Relaxed surfaces of ScGa3 (P63/mmc)

Miller indices refer to the conventional cell with roughly a = 5.9 Å, c = 4.5 Å. A slab's termination, or an adsorbate's site, needn't be the most stable one. Unless it was free, the lattice is the bulk crystal's, which may come from another functional.

A (0001) slab (18 Ga and 6 Sc atoms), relaxed in r2SCAN:
24
Lattice="5.9561 0 0 -2.978 5.1581 0 0 0 26.0562" pbc="T T F"
Ga 1.473 0.85 7.177
Ga 4.483 0.85 7.177
Ga 2.978 3.458 7.177
Sc 0 3.439 7.482
Ga 0 1.566 9.56
Ga -1.622 4.375 9.56
Ga 1.622 4.375 9.56
Sc 2.978 1.719 9.738
Ga 1.35 0.779 11.883
Ga 4.606 0.779 11.883
Sc 0 3.439 11.88
Ga 2.978 3.599 11.883
Ga 0 1.559 14.173
Sc 2.978 1.719 14.177
Ga -1.628 4.379 14.173
Ga 1.628 4.379 14.173
Sc 0 3.439 16.318
Ga 1.356 0.783 16.496
Ga 4.6 0.783 16.496
Ga 2.978 3.593 16.496
Sc 2.978 1.719 18.575
Ga 0 1.7 18.879
Ga -1.505 4.308 18.879
Ga 1.505 4.308 18.879

A (10-10) slab (18 Ga and 6 Sc atoms), relaxed in r2SCAN:
24
Lattice="4.4625 0 0 0 5.9561 0 0 0 28.655" pbc="T T F"
Ga 3.347 2.978 7.49
Sc 3.347 0 7.743
Ga 1.116 1.636 8.274
Ga 1.116 4.32 8.274
Ga 3.347 1.603 10.007
Ga 3.347 4.353 10.007
Ga 1.116 2.978 10.733
Sc 1.116 0 10.948
Sc 3.347 2.978 12.606
Ga 3.347 0 12.724
Ga 1.116 1.391 13.539
Ga 1.116 4.565 13.539
Ga 3.347 1.391 15.116
Ga 3.347 4.565 15.116
Ga 1.116 0 15.931
Sc 1.116 2.978 16.049
Sc 3.347 0 17.707
Ga 3.347 2.978 17.922
Ga 1.116 1.603 18.648
Ga 1.116 4.353 18.648
Ga 3.347 1.636 20.381
Ga 3.347 4.32 20.381
Sc 1.116 0 20.912
Ga 1.116 2.978 21.165

A (20-21) slab (30 Ga and 10 Sc atoms), relaxed in r2SCAN:
40
Lattice="5.9561 0 0 2.978 10.3083 0 0 0 24.4354" pbc="T T F"
Ga 5.954 0.203 7.402
Ga 1.549 5.048 7.552
Ga 4.407 5.048 7.553
Sc 5.954 10.203 7.645
Ga 5.955 7.295 7.692
Ga 1.522 2.401 7.88
Ga 4.432 2.402 7.875
Sc 2.978 7.557 7.99
Ga 5.956 3.895 9.749
Ga 4.574 9.058 9.792
Ga 7.337 9.059 9.792
Sc 2.978 3.991 10.035
Ga 4.605 6.311 10.028
Ga 7.306 6.311 10.028
Ga 2.978 1.142 10.206
Sc 5.956 1.149 10.33
Ga 5.956 7.818 11.822
Sc 2.977 7.815 11.984
Ga 1.612 2.673 12.148
Ga 4.344 2.673 12.147
Ga 4.59 10.201 12.289
Ga 7.322 10.2 12.287
Sc 5.957 5.059 12.452
Ga 2.978 5.056 12.614
Sc 5.956 1.416 14.106
Ga 2.978 1.423 14.229
Ga 4.329 6.562 14.407
Ga 7.584 6.563 14.407
Sc 5.956 8.882 14.401
Ga 1.597 3.815 14.643
Ga 4.36 3.815 14.643
Ga 2.978 8.979 14.686
Sc 5.956 5.316 16.445
Ga 1.524 0.163 16.56
Ga 4.434 0.164 16.555
Ga 2.979 5.579 16.743
Sc 2.98 2.671 16.79
Ga 4.528 7.826 16.882
Ga 7.386 7.825 16.883
Ga 5.958 2.362 17.033
